Relaxed structures from a DFT study of NH2 adsorbed on amorphous Si3N4 with 4.3 NH2 and 4.3 NH per nm²

They can include metastable forms and reference structures, such as a clean host or a free molecule. Learned potentials proposed many of the starting structures, and made any amorphous part.

A slab (H30N47Si31, net moment 1 μB), relaxed in r2SCAN+rVV10 with the first 39 atoms held:
108
Lattice="10.7284 0 0 0.5929 10.8538 0 0 0 26" pbc="T T F"
H 2.188 4.547 5
H 5.754 2.33 5.18
H 10.494 4.261 5.169
H 3.997 7.335 5.398
H 6.981 8.052 5.417
H 3.483 2.948 5.589
H 6.258 10.457 5.727
H 5.228 4.859 5.786
Si 1.007 4.577 5.898
H 1.956 8.568 6.009
H 10.335 1.802 6.179
N 3.734 6.919 6.282
Si 5.192 1.868 6.478
N 3.711 2.662 6.536
N 8.811 6.255 6.483
H 2.967 10.382 6.474
N 5.474 0.144 6.553
H 8.732 0.884 6.606
H 11.187 8.916 6.608
N 0.959 6.191 6.706
Si 7.428 7.49 6.714
N 8.138 0.096 6.828
Si 4.791 5.75 6.882
Si 2.231 7.385 6.867
N 10.335 8.554 7.019
N 1.193 3.546 7.276
Si 10.277 6.88 7.401
N 3.258 10.443 7.433
Si 10.619 2.415 7.501
N 6.178 6.616 7.522
Si 6.697 0.455 7.707
N 6.376 2.136 7.84
Si 2.889 3.427 7.774
Si 9.291 9.658 7.783
Si 8.696 4.95 7.914
N 7.897 8.588 7.904
N 9.094 3.269 7.985
N 3.942 4.813 8.137
N 2.371 7.853 8.543
N 5.131 8.678 8.452
Si 2.292 0.759 8.617
N 0.566 1.15 8.57
Si 3.558 9.195 8.571
Si 7.481 3.042 8.84
N 9.805 5.953 8.785
N 7.247 4.761 8.878
N 3.09 2.247 9.002
Si 6.661 8.891 9.041
Si 6.387 6.235 9.259
N 9.625 10.593 9.289
N 7.074 10.52 9.359
Si 3.898 5.131 9.807
N 3.538 10.467 9.762
Si 10.509 0.31 9.881
Si 1.948 7.1 10.101
N 7.067 7.574 10.105
N 4.908 6.409 10.171
N 2.28 5.376 10.27
N 7.77 2.485 10.468
Si 10.026 5.76 10.452
Si 8.419 10.372 10.489
Si 3.664 2.452 10.625
N 4.619 3.83 10.607
N 0.959 9.716 10.56
N 11.088 7.084 10.741
N 10.528 4.137 10.854
N 4.738 1.245 11.239
N 2.907 8.015 11.229
Si 4.392 10.646 11.241
N 10.469 1.386 11.266
Si 9.419 2.8 11.289
N 8.97 8.899 11.273
Si 1.468 4.285 11.394
Si 4.541 7.58 11.449
Si 10.62 8.618 11.365
H 5.086 4.061 11.477
N 8.716 6.033 11.517
Si 7.957 7.546 11.539
Si 6.439 1.778 11.553
N 2.23 2.724 11.577
N 5.196 9.185 11.658
Si 2.074 9.426 11.839
N 7.375 0.394 11.894
Si 1.265 1.434 12.205
N 2.333 0.01 12.256
H 8.639 5.378 12.288
H 6.009 9.229 12.271
H 7.9 10.69 12.734
N 6.177 2.834 12.869
N 8.986 3.23 12.917
H 4.175 5.85 12.927
N 4.777 6.672 12.916
N 0.758 8.922 12.862
N 1.656 5.018 12.952
H 1.305 5.963 13.042
H 6.813 3.567 13.141
N 7.307 7.883 13.108
H 8.472 2.515 13.421
H 5.3 2.832 13.362
H 9.833 3.41 13.448
H 6.69 7.194 13.519
H 0.852 8.257 13.616
H 1.361 4.454 13.739
H 4.525 7.211 13.739
N 0.786 1.853 13.818
H 8.026 8.184 13.753
H 10.742 1.294 14.16
H 1.547 1.765 14.481

A slab (H30N47Si31, net moment 1 μB), relaxed in r2SCAN+rVV10 with the first 39 atoms held:
108
Lattice="10.7284 0 0 0.5929 10.8538 0 0 0 26" pbc="T T F"
H 2.188 4.547 5
H 5.754 2.33 5.18
H 10.494 4.261 5.169
H 3.997 7.335 5.398
H 6.981 8.052 5.417
H 3.483 2.948 5.589
H 6.258 10.457 5.727
H 5.228 4.859 5.786
Si 1.007 4.577 5.898
H 1.956 8.568 6.009
H 10.335 1.802 6.179
N 3.734 6.919 6.282
Si 5.192 1.868 6.478
N 3.711 2.662 6.536
N 8.811 6.255 6.483
H 2.967 10.382 6.474
N 5.474 0.144 6.553
H 8.732 0.884 6.606
H 11.187 8.916 6.608
N 0.959 6.191 6.706
Si 7.428 7.49 6.714
N 8.138 0.096 6.828
Si 4.791 5.75 6.882
Si 2.231 7.385 6.867
N 10.335 8.554 7.019
N 1.193 3.546 7.276
Si 10.277 6.88 7.401
N 3.258 10.443 7.433
Si 10.619 2.415 7.501
N 6.178 6.616 7.522
Si 6.697 0.455 7.707
N 6.376 2.136 7.84
Si 2.889 3.427 7.774
Si 9.291 9.658 7.783
Si 8.696 4.95 7.914
N 7.897 8.588 7.904
N 9.094 3.269 7.985
N 3.942 4.813 8.137
N 2.371 7.853 8.543
N 5.129 8.679 8.461
Si 2.291 0.76 8.617
N 0.564 1.151 8.569
Si 3.555 9.196 8.575
Si 7.481 3.042 8.84
N 9.805 5.95 8.783
N 7.248 4.762 8.88
N 3.088 2.247 9.004
Si 6.662 8.893 9.042
Si 6.391 6.238 9.262
N 9.623 10.588 9.291
N 7.074 10.52 9.361
Si 3.899 5.129 9.807
N 3.535 10.47 9.765
Si 10.512 0.301 9.876
Si 1.948 7.096 10.091
N 7.074 7.579 10.107
N 4.913 6.405 10.178
N 2.28 5.374 10.265
N 7.767 2.48 10.468
Si 10.027 5.761 10.45
N 0.964 9.706 10.544
Si 8.419 10.377 10.493
Si 3.657 2.451 10.63
N 4.615 3.826 10.61
N 11.087 7.089 10.717
N 10.527 4.137 10.855
N 4.728 1.243 11.249
N 2.902 8.015 11.215
Si 4.382 10.643 11.247
N 10.461 1.378 11.266
Si 9.417 2.801 11.286
N 8.974 8.911 11.301
Si 1.468 4.295 11.403
Si 10.622 8.608 11.361
H 5.086 4.061 11.476
N 8.719 6.04 11.517
Si 4.53 7.576 11.452
Si 7.957 7.551 11.547
Si 6.431 1.779 11.554
N 2.222 2.724 11.583
N 5.187 9.182 11.665
Si 2.07 9.411 11.841
N 7.372 0.398 11.902
Si 1.255 1.433 12.206
N 2.315 0.003 12.265
H 8.649 5.393 12.294
H 5.992 9.225 12.288
H 7.837 10.666 12.716
N 6.174 2.836 12.872
N 8.982 3.238 12.911
N 1.657 5.045 12.945
H 4.165 5.838 12.918
N 4.749 6.674 12.926
N 0.803 8.766 12.876
H 6.808 3.575 13.132
H 1.36 6.01 13.05
N 7.288 7.873 13.11
H 8.472 2.534 13.432
H 5.295 2.841 13.36
H 9.812 3.477 13.443
H 6.63 7.196 13.481
H 11.155 9.386 13.584
H 4.443 7.209 13.734
N 0.77 1.831 13.82
H 1.401 4.496 13.754
H 8.011 8.1 13.78
H 10.628 1.42 14.128
H 1.48 1.651 14.518

A slab (H30N47Si31, net moment 1 μB), relaxed in r2SCAN+rVV10 with the first 39 atoms held:
108
Lattice="10.7284 0 0 0.5929 10.8538 0 0 0 26" pbc="T T F"
H 2.188 4.547 5
H 5.754 2.33 5.18
H 10.494 4.261 5.169
H 3.997 7.335 5.398
H 6.981 8.052 5.417
H 3.483 2.948 5.589
H 6.258 10.457 5.727
H 5.228 4.859 5.786
Si 1.007 4.577 5.898
H 1.956 8.568 6.009
H 10.335 1.802 6.179
N 3.734 6.919 6.282
Si 5.192 1.868 6.478
N 3.711 2.662 6.536
N 8.811 6.255 6.483
H 2.967 10.382 6.474
N 5.474 0.144 6.553
H 8.732 0.884 6.606
H 11.187 8.916 6.608
N 0.959 6.191 6.706
Si 7.428 7.49 6.714
N 8.138 0.096 6.828
Si 4.791 5.75 6.882
Si 2.231 7.385 6.867
N 10.335 8.554 7.019
N 1.193 3.546 7.276
Si 10.277 6.88 7.401
N 3.258 10.443 7.433
Si 10.619 2.415 7.501
N 6.178 6.616 7.522
Si 6.697 0.455 7.707
N 6.376 2.136 7.84
Si 2.889 3.427 7.774
Si 9.291 9.658 7.783
Si 8.696 4.95 7.914
N 7.897 8.588 7.904
N 9.094 3.269 7.985
N 3.942 4.813 8.137
N 2.371 7.853 8.543
Si 2.242 0.794 8.619
N 0.521 1.117 8.584
Si 3.484 9.264 8.629
Si 7.499 3.031 8.838
N 9.804 5.953 8.784
N 7.271 4.74 8.884
N 3.062 2.26 8.997
N 4.983 8.653 9.005
Si 6.645 8.914 9.038
Si 6.416 6.193 9.209
N 7.116 10.533 9.333
N 9.688 10.449 9.354
Si 3.916 5.108 9.822
N 3.372 10.549 9.82
Si 10.533 0.259 9.976
Si 1.974 7.09 10.097
N 7.026 7.575 10.084
N 5.002 6.297 10.231
N 2.301 5.376 10.296
Si 10.032 5.742 10.447
N 7.805 2.472 10.453
Si 8.404 10.344 10.517
Si 3.658 2.471 10.614
N 4.641 3.809 10.582
Si 4.718 7.954 10.617
N 11.098 7.09 10.69
N 10.538 4.132 10.856
N 0.899 9.702 10.919
N 3.039 8.014 11.126
N 4.762 1.287 11.189
Si 4.399 10.736 11.24
N 10.511 1.392 11.29
Si 9.443 2.789 11.293
Si 1.465 4.302 11.421
Si 10.507 8.52 11.369
N 8.864 8.858 11.364
Si 6.464 1.795 11.537
H 5.099 4.015 11.468
N 8.728 6.035 11.515
N 2.247 2.744 11.595
Si 7.85 7.485 11.565
N 5.271 9.299 11.578
N 7.386 0.404 11.892
Si 2.255 9.381 11.93
N 2.412 0.039 12.324
Si 1.304 1.446 12.258
H 8.631 5.358 12.265
H 5.643 9.127 12.506
N 6.178 2.912 12.802
H 7.988 10.767 12.781
N 9.001 3.199 12.922
N 1.427 5.151 12.939
N 6.978 7.555 13.043
H 2.219 5.763 13.106
H 6.951 3.429 13.198
N 10.948 8.231 13.177
H 9.822 3.499 13.439
H 6.604 6.7 13.433
H 10.952 7.22 13.384
N 1.559 8.747 13.414
H 8.612 2.423 13.451
H 5.458 2.694 13.474
N 0.816 1.889 13.847
H 1.296 4.561 13.753
H 7.394 8.116 13.784
H 10.277 8.71 13.83
H 10.744 1.386 14.221
H 1.506 9.39 14.203
H 1.559 1.853 14.536
